Relaxed structures: SrRh2B2N

In SrRh2B2N, one Sr atom in 5 was replaced by K or Ca. All runs used one cell of 30 atoms, in which the atoms and the lattice relaxed.

SrRh2B2N (I4/mmm), relaxed in r2SCAN+D3(BJ)-ATM:
{"group": "I4/mmm", "cell": {"a": 3.84, "c": 10.137}, "sites": [["B", "4e", 0, 0, 0.3588], ["N", "2b", 0, 0, 0.5], ["Rh", "4d", 0, 0.5, 0.25], ["Sr", "2a", 0, 0, 0]]}

K substituting for Sr in SrRh2B2N (I4/mmm), 1 in 5, relaxed in r2SCAN:
{"group": "I4/m", "cell": {"a": 8.588, "c": 10.198}, "sites": [["B", "4e", 0, 0, 0.3597], ["B", "16i", 0.1025, 0.697, 0.1395], ["K", "2a", 0, 0, 0], ["N", "2b", 0, 0, 0.5], ["N", "8h", 0.1017, 0.6937, 0], ["Rh", "4d", 0, 0.5, 0.25], ["Rh", "16i", 0.0996, 0.2004, 0.249], ["Sr", "8h", 0.1038, 0.7002, 0.5]]}

K substituting for Sr in SrRh2B2N (I4/mmm), 1 in 5, relaxed in PBEsol:
{"group": "I4/m", "cell": {"a": 8.509, "c": 10.208}, "sites": [["B", "4e", 0, 0, 0.3596], ["B", "16i", 0.1021, 0.6976, 0.1396], ["K", "2a", 0, 0, 0], ["N", "2b", 0, 0, 0.5], ["N", "8h", 0.1016, 0.6938, 0], ["Rh", "4d", 0, 0.5, 0.25], ["Rh", "16i", 0.0996, 0.2004, 0.2492], ["Sr", "8h", 0.1037, 0.7001, 0.5]]}

K substituting for Sr in SrRh2B2N (I4/mmm), 1 in 5, relaxed in r2SCAN+D3(BJ)-ATM:
{"group": "I4/m", "cell": {"a": 8.564, "c": 10.18}, "sites": [["B", "4e", 0, 0, 0.3596], ["B", "16i", 0.1024, 0.6972, 0.1395], ["K", "2a", 0, 0, 0], ["N", "2b", 0, 0, 0.5], ["N", "8h", 0.1017, 0.6938, 0], ["Rh", "4d", 0, 0.5, 0.25], ["Rh", "16i", 0.0996, 0.2004, 0.249], ["Sr", "8h", 0.1037, 0.7002, 0.5]]}

Ca substituting for Sr in SrRh2B2N (I4/mmm), 1 in 5, relaxed in r2SCAN:
{"group": "I4/m", "cell": {"a": 8.574, "c": 10.154}, "sites": [["B", "4e", 0, 0, 0.359], ["B", "16i", 0.0996, 0.7027, 0.141], ["Ca", "2a", 0, 0, 0], ["N", "2b", 0, 0, 0.5], ["N", "8h", 0.0982, 0.7065, 0], ["Rh", "4d", 0, 0.5, 0.25], ["Rh", "16i", 0.0998, 0.1995, 0.2496], ["Sr", "8h", 0.0993, 0.6994, 0.5]]}

Ca substituting for Sr in SrRh2B2N (I4/mmm), 1 in 5, relaxed in PBEsol:
{"group": "I4/m", "cell": {"a": 8.5, "c": 10.161}, "sites": [["B", "4e", 0, 0, 0.359], ["B", "16i", 0.0998, 0.7022, 0.1411], ["Ca", "2a", 0, 0, 0], ["N", "2b", 0, 0, 0.5], ["N", "8h", 0.0983, 0.7062, 0], ["Rh", "4d", 0, 0.5, 0.25], ["Rh", "16i", 0.0998, 0.1996, 0.2496], ["Sr", "8h", 0.0994, 0.6995, 0.5]]}

Ca substituting for Sr in SrRh2B2N (I4/mmm), 1 in 5, relaxed in r2SCAN+D3(BJ)-ATM:
{"group": "I4/m", "cell": {"a": 8.552, "c": 10.133}, "sites": [["B", "4e", 0, 0, 0.3589], ["B", "16i", 0.0996, 0.7026, 0.1411], ["Ca", "2a", 0, 0, 0], ["N", "2b", 0, 0, 0.5], ["N", "8h", 0.0982, 0.7066, 0], ["Rh", "4d", 0, 0.5, 0.25], ["Rh", "16i", 0.0998, 0.1995, 0.2496], ["Sr", "8h", 0.0993, 0.6994, 0.5]]}
